Relaxed surfaces of W12S24Mg9O2H2Br16 (C2)

Miller indices refer to the conventional cell with roughly a = 19.2 Å, b = 11.1 Å, c = 13.7 Å, beta = 94.5°. A slab's termination, or an adsorbate's site, needn't be the most stable one. Unless it was free, the lattice is the bulk crystal's, which may come from another functional.

A (001) slab (16 Br, 2 H, 9 Mg, 2 O, 24 S and 12 W atoms), relaxed in r2SCAN with the first 22 atoms held:
65
Lattice="11.0802 0 0 5.5362 9.598 0 0 0 24.9225" pbc="T T F"
O 10.631 1.875 10.014
Br 3.146 1.846 10.712
Br 8.802 4.984 10.68
Br 12.402 5.003 10.711
Br 5.079 5.068 10.739
Br 6.866 8.336 10.679
Br 10.632 8.276 10.655
Br 6.955 1.878 10.813
Br 14.333 8.287 10.813
H 10.654 1.888 10.979
S 2.293 0.256 14.436
S 7.829 0.254 14.446
S 5.062 1.855 14.441
S 10.599 1.855 14.434
S 2.293 3.457 14.436
S 7.828 3.456 14.439
S 5.059 5.054 14.447
S 10.6 5.059 14.436
S 7.828 6.655 14.435
S 13.37 6.656 14.441
S 5.056 8.252 14.439
S 10.6 8.256 14.445
H 8.715 0.768 7.379
Br 1.334 0.778 7.536
Br 10.572 3.968 7.536
Br 5.147 0.811 7.641
Br 8.748 7.188 7.596
Br 12.506 7.254 7.641
Br 6.961 3.919 7.674
Br 3.195 3.98 7.686
Br 5.024 7.273 7.674
O 8.739 0.782 8.342
Mg 10.602 6.124 9.134
Mg 8.753 9.326 9.134
Mg 8.9 2.689 9.18
Mg 12.285 2.83 9.174
Mg 5.07 2.93 9.209
Mg 6.915 6.129 9.17
Mg 14.302 6.129 9.209
Mg 12.621 9.424 9.181
Mg 16.007 9.567 9.18
W 0.445 0.255 15.989
W 5.984 0.257 15.998
W 3.214 1.856 15.992
W 8.753 1.856 15.992
W 5.983 3.455 15.996
W 11.524 3.457 15.988
W 3.212 5.055 15.995
W 8.753 5.056 15.991
W 5.983 6.655 15.994
W 11.522 6.655 15.995
W 8.751 8.254 15.992
W 14.292 8.254 15.996
S 2.29 0.256 17.544
S 7.833 0.257 17.55
S 5.058 1.856 17.549
S 10.602 1.856 17.54
S 2.288 3.455 17.545
S 7.832 3.456 17.547
S 5.06 5.056 17.549
S 10.6 5.053 17.544
S 7.83 6.654 17.546
S 13.369 6.654 17.549
S 5.06 8.256 17.547
S 10.596 8.253 17.549

A (100) slab (32 Br, 4 H, 18 Mg, 4 O, 48 S and 24 W atoms), relaxed in r2SCAN:
130
Lattice="11.0841 0 0 0 13.6804 0 0 0 33.8697" pbc="T T F"
S 2.14 0.4 6.985
S 7.573 13.343 7.079
Br 1.805 5.395 7.237
Br 5.554 5.19 7.438
Br 9.147 4.92 7.589
W 0.246 13.285 7.923
Mg 3.676 6.145 8.815
Mg 11.032 6.065 8.827
S 10.243 11.486 8.847
S 4.421 11.686 8.877
W 8.557 13.197 8.954
S 10.22 1.206 9.141
Mg 7.343 5.964 9.075
W 2.712 13.242 9.125
S 4.55 1.095 9.15
Br 1.806 7.7 9.942
Br 9.182 7.704 9.934
Br 5.553 7.744 10.002
S 7.377 11.576 10.324
S 1.805 11.528 10.526
W 5.486 13.109 10.547
S 7.396 0.932 10.574
W 0.009 13.126 10.674
S 1.872 0.99 10.824
Br 10.994 4.54 10.905
Br 3.746 4.566 10.861
H 7.351 4.207 10.97
O 7.353 5.173 10.973
Mg 1.831 6.054 12.027
S 4.635 11.398 12.026
Mg 5.783 6.032 12.058
Mg 8.926 6.019 12.058
S 10.159 11.409 12.066
W 8.33 12.955 12.139
W 2.79 12.937 12.227
S 4.643 0.808 12.318
S 10.145 0.846 12.363
O 7.36 6.795 13.206
Br 10.947 7.449 13.201
Br 3.76 7.457 13.22
H 7.362 7.757 13.289
S 7.41 11.257 13.589
S 1.851 11.247 13.664
W 0.007 12.813 13.789
W 5.558 12.799 13.753
S 1.859 0.675 13.935
S 7.398 0.673 13.863
Br 5.507 4.276 14.075
Br 9.205 4.273 14.081
Br 1.82 4.367 14.093
Mg 7.356 5.847 15.086
S 4.627 11.115 15.211
S 10.17 11.122 15.231
Mg 3.664 5.796 15.304
Mg 11.054 5.795 15.297
W 8.322 12.67 15.332
W 2.781 12.667 15.371
S 4.631 0.537 15.473
S 10.162 0.546 15.499
Br 5.537 7.262 16.426
Br 9.18 7.26 16.421
Br 1.813 7.209 16.524
S 1.854 10.989 16.827
S 7.4 10.984 16.783
W 0.012 12.542 16.948
W 5.554 12.534 16.921
S 7.396 0.406 17.042
S 1.858 0.411 17.087
Br 7.355 4.186 17.346
Br 3.638 4.135 17.448
Br 11.079 4.134 17.443
S 4.62 10.85 18.371
S 10.173 10.858 18.396
W 2.78 12.406 18.538
W 8.323 12.408 18.499
S 4.628 0.273 18.639
Mg 5.512 5.6 18.573
Mg 9.206 5.599 18.566
S 10.169 0.28 18.659
Mg 1.814 5.548 18.784
Br 7.362 7.028 19.777
Br 3.663 7.123 19.789
Br 11.049 7.119 19.795
S 7.401 10.72 19.934
S 1.856 10.722 20.007
W 0.016 12.277 20.117
W 5.55 12.263 20.08
S 7.393 0.148 20.205
S 1.868 0.138 20.281
H 1.82 3.639 20.581
Br 9.302 3.938 20.65
Br 5.405 3.946 20.668
O 1.818 4.6 20.663
S 4.603 10.55 21.507
S 10.185 10.588 21.552
W 8.332 12.139 21.643
W 2.788 12.121 21.73
Mg 7.373 5.342 21.842
Mg 0.241 5.363 21.812
Mg 3.384 5.377 21.811
S 4.617 13.666 21.803
S 10.177 13.677 21.844
O 1.811 6.223 22.897
H 1.809 7.188 22.9
Br 9.288 6.829 23.009
Br 5.452 6.855 22.964
S 7.414 10.405 23.046
W 5.551 11.95 23.196
S 1.854 10.463 23.295
W 11.028 11.967 23.323
S 7.348 13.547 23.344
S 1.835 13.499 23.546
Br 0.011 3.652 23.867
Br 3.64 3.692 23.936
Br 7.348 3.695 23.927
S 4.678 10.19 24.728
S 10.092 10.3 24.719
W 8.254 11.833 24.745
Mg 1.801 5.431 24.794
W 3.015 11.879 24.915
Mg 5.49 5.33 25.042
S 9.963 13.389 24.993
S 4.701 13.59 25.023
Mg 9.218 5.25 25.055
W 5.788 11.791 25.947
Br 3.605 6.475 26.281
Br 0.012 6.205 26.432
Br 7.347 6 26.633
S 2.031 11.733 26.791
S 7.682 10.996 26.885

A (112) slab (32 Br, 4 H, 18 Mg, 4 O, 48 S and 24 W atoms), relaxed in r2SCAN with the first 50 atoms held:
130
Lattice="11.0802 0 0 -0.9326 23.9919 0 0 0 25.5526" pbc="T T F"
S 1.362 4.478 10.841
S 6.908 4.475 10.839
Br 9.706 16.718 10.772
S 8.744 22.749 11.009
S 3.198 22.752 11.01
Br 0.402 10.511 11.077
Br 4.104 10.592 11.213
Br 7.869 10.628 11.159
W 3.21 0.96 11.383
W 8.753 0.957 11.375
S 9.674 3.157 11.748
Mg 9.809 12.496 11.697
S 4.137 3.162 11.754
Mg 2.113 12.381 11.78
Mg 5.982 12.319 11.863
O 0.459 13.643 11.926
S 0.429 21.44 11.926
S 5.971 21.433 11.918
W -0.492 23.636 12.29
W 5.047 23.632 12.287
Br 4.054 14.062 12.482
Br 7.863 14.094 12.585
S 1.362 1.844 12.661
S 6.906 1.837 12.654
H 0.482 14.179 12.727
S 3.199 20.118 12.826
S 8.739 20.119 12.831
Br 2.334 7.868 13.027
Br 9.657 7.905 12.967
Br 5.933 7.869 13.064
W 2.277 22.319 13.198
W 7.817 22.318 13.197
S 4.136 0.524 13.569
S 9.672 0.524 13.561
Mg 0.433 9.65 13.62
Mg 4.131 9.683 13.684
Mg 7.822 9.666 13.652
S 0.428 18.805 13.737
S 5.971 18.806 13.744
W -0.494 21.005 14.11
W 5.046 21.002 14.106
Br 9.711 11.463 14.24
Br 5.988 11.427 14.336
Br 2.231 11.465 14.278
S 0.431 23.204 14.48
S 5.969 23.202 14.475
H 4.081 5.152 14.577
S 3.202 17.487 14.644
Br 7.781 5.239 14.72
S 8.736 17.492 14.652
S 4.106 7.581 6.519
S 9.651 7.572 6.509
S 4.146 3.982 7.298
S 9.691 3.973 7.292
Br 4.125 16.028 7.477
Br 0.397 15.88 7.605
Br 7.864 15.913 7.556
W 3.301 6.098 7.813
W 8.84 6.088 7.798
S 6.773 6.892 8.247
Br 0.43 19.455 8.164
Br 7.838 19.458 8.249
S 1.391 2.654 8.268
S 6.925 2.654 8.265
S 1.231 6.896 8.256
Mg 9.684 17.711 8.326
Mg 2.256 17.731 8.37
Mg 5.974 17.769 8.35
Br 4.106 19.479 8.484
W 0.44 4.782 8.703
W 5.978 4.784 8.706
H 9.624 13.069 9.118
S 4.134 1.385 9.202
S 9.678 1.38 9.195
Br 2.261 13.207 9.256
Br 6.042 13.239 9.359
W 8.745 3.577 9.546
W 3.204 3.584 9.552
S 4.172 5.883 9.918
S 9.709 5.873 9.902
O 9.646 13.607 9.917
Mg 7.992 14.881 10.041
Mg 4.125 14.998 9.965
S 1.37 0.062 10.106
S 6.907 0.06 10.102
Mg 0.299 14.749 10.144
W 0.452 2.257 10.469
W 5.993 2.257 10.469
Br 2.222 16.662 10.746
Br 6.008 16.706 10.693
Br 0.503 5.23 14.801
W 2.286 19.704 15.017
W 7.826 19.708 15.022
O 4.123 5.681 15.38
S 3.204 21.899 15.382
S 8.743 21.903 15.383
Mg 9.673 6.974 15.496
Mg 5.844 6.85 15.605
Mg 2.449 6.898 15.58
S 0.465 16.079 15.553
S 6.005 16.082 15.566
W -0.501 18.38 15.937
W 5.038 18.381 15.94
Br 0.479 8.681 16.127
Br 7.799 8.688 16.153
Br 4.144 8.789 16.25
S 0.43 20.577 16.291
S 5.967 20.581 16.291
Br 2.49 2.658 16.678
W 2.269 17.172 16.773
W 7.811 17.175 16.782
Mg 0.498 4.14 17.144
Mg 4.318 4.514 17.071
Br 9.62 2.576 17.192
Mg 7.687 4.392 17.193
S 3.067 15.062 17.225
S 8.605 15.06 17.217
S 3.217 19.301 17.22
S 8.762 19.304 17.224
O 6.032 5.762 17.329
Br 5.946 2.657 17.717
W -0.403 15.85 17.662
W 5.137 15.859 17.672
Br 9.61 6.016 18.004
Br 2.338 5.939 18.14
H 6.058 6.297 18.129
S 0.44 17.965 18.186
S 5.98 17.975 18.192
S 0.398 14.362 18.95
S 5.949 14.369 18.952

A (10-1) slab (32 Br, 4 H, 18 Mg, 4 O, 48 S and 24 W atoms), relaxed in r2SCAN with the first 47 atoms held:
130
Lattice="11.0841 0 0 0 22.6649 0 0 0 26.2484" pbc="T T F"
Br 5.455 17.241 11.101
Br 9.326 17.241 11.101
S 4.618 11.151 11.223
S 10.158 11.152 11.223
H 1.848 17.017 11.307
W -0.001 8.939 11.504
W 5.54 8.939 11.504
Br 0.025 0.603 11.833
Br 3.671 0.602 11.833
S 4.617 6.726 11.778
S 10.161 6.727 11.779
Br 7.39 0.651 11.94
S 1.846 12.429 12.18
S 7.389 12.425 12.188
Mg 1.848 21.395 12.343
W 2.771 10.217 12.465
W 8.314 10.216 12.469
Mg 5.54 21.525 12.489
Mg 9.241 21.526 12.489
S 1.847 8.003 12.745
S 7.389 8.001 12.746
S 4.621 13.708 13.143
S 10.159 13.708 13.143
Br 0.007 19.679 13.105
Br 3.69 19.679 13.105
Br 7.391 19.747 13.063
W -0.001 11.497 13.424
W 5.541 11.494 13.426
Br 5.549 3.311 13.745
Br 9.232 3.311 13.746
S 4.617 9.282 13.707
S 10.163 9.283 13.708
Br 1.848 3.244 13.788
S 1.847 14.99 14.105
S 7.389 14.987 14.106
Mg 3.699 1.465 14.361
Mg 11.082 1.465 14.362
W 2.772 12.775 14.382
W 8.313 12.774 14.386
Mg 7.39 1.596 14.508
S 1.847 10.566 14.663
S 7.388 10.561 14.671
Br 1.848 22.339 14.911
Br 5.567 22.387 15.018
Br 9.214 22.388 15.018
S 4.619 16.263 15.072
S 10.159 16.264 15.073
S 4.644 2.466 6.455
S 10.188 2.464 6.455
S 4.608 6.051 7.319
S 10.145 6.052 7.319
W 5.454 3.922 7.776
W 10.994 3.924 7.774
Br 0.016 18.182 7.907
Br 3.681 18.187 7.909
Br 7.391 18.142 7.958
S 1.98 3.116 8.204
S 7.523 3.114 8.202
S 1.829 7.355 8.327
S 7.372 7.351 8.331
Br 7.392 14.613 8.44
W 2.777 5.213 8.711
W 8.32 5.21 8.716
Mg 5.533 16.335 8.674
Mg 9.251 16.332 8.675
Br 0.052 14.668 8.839
Br 3.648 14.67 8.82
Mg 1.849 16.482 8.834
S 4.624 8.599 9.303
S 10.163 8.599 9.304
W 0.01 6.389 9.578
W 5.554 6.387 9.58
H 1.848 20.968 9.764
S 4.586 4.08 9.887
S 10.131 4.079 9.887
Br 5.445 20.724 9.955
Br 9.337 20.724 9.955
S 1.842 9.89 10.265
S 7.385 9.886 10.269
W 2.762 7.686 10.542
W 8.305 7.68 10.544
O 1.849 17.61 10.549
Mg 0.277 18.978 10.5
Mg 3.42 18.979 10.5
Mg 7.391 18.983 10.485
O 1.848 20.356 10.509
S 1.85 5.471 10.856
S 7.39 5.462 10.863
H 7.395 5.972 15.295
W 5.532 14.031 15.348
W 11.072 14.033 15.347
Br 3.764 5.884 15.639
Br 11.014 5.887 15.645
S 4.611 11.825 15.623
S 10.157 11.826 15.623
O 7.394 5.471 16.121
S 1.811 17.629 16.057
S 7.355 17.621 16.07
O 7.391 2.71 16.32
Mg 1.848 4.121 16.304
Mg 5.822 4.1 16.277
Mg 8.962 4.097 16.279
W 2.778 15.317 16.323
W 8.319 15.312 16.325
S 1.846 13.107 16.578
S 7.388 13.102 16.583
Br 3.797 2.371 16.871
Br 10.987 2.368 16.872
H 7.389 2.132 17.091
W 0.004 16.48 17.218
W 5.543 16.478 17.221
S 4.593 14.333 17.565
S 10.139 14.334 17.565
Mg 7.394 6.683 17.779
Br 5.591 8.49 17.796
Br 9.196 8.488 17.836
S 4.751 18.569 17.76
S 10.292 18.566 17.768
Mg 3.709 6.824 18.041
Mg 11.078 6.819 18.052
W 8.225 17.743 18.181
W 2.681 17.752 18.17
Br 1.852 8.539 18.327
S 1.835 15.617 18.591
S 7.374 15.608 18.594
Br 1.851 5.015 18.803
Br 5.577 5.003 18.814
Br 9.206 4.994 18.816
S 1.875 19.181 19.522
S 7.412 19.172 19.531
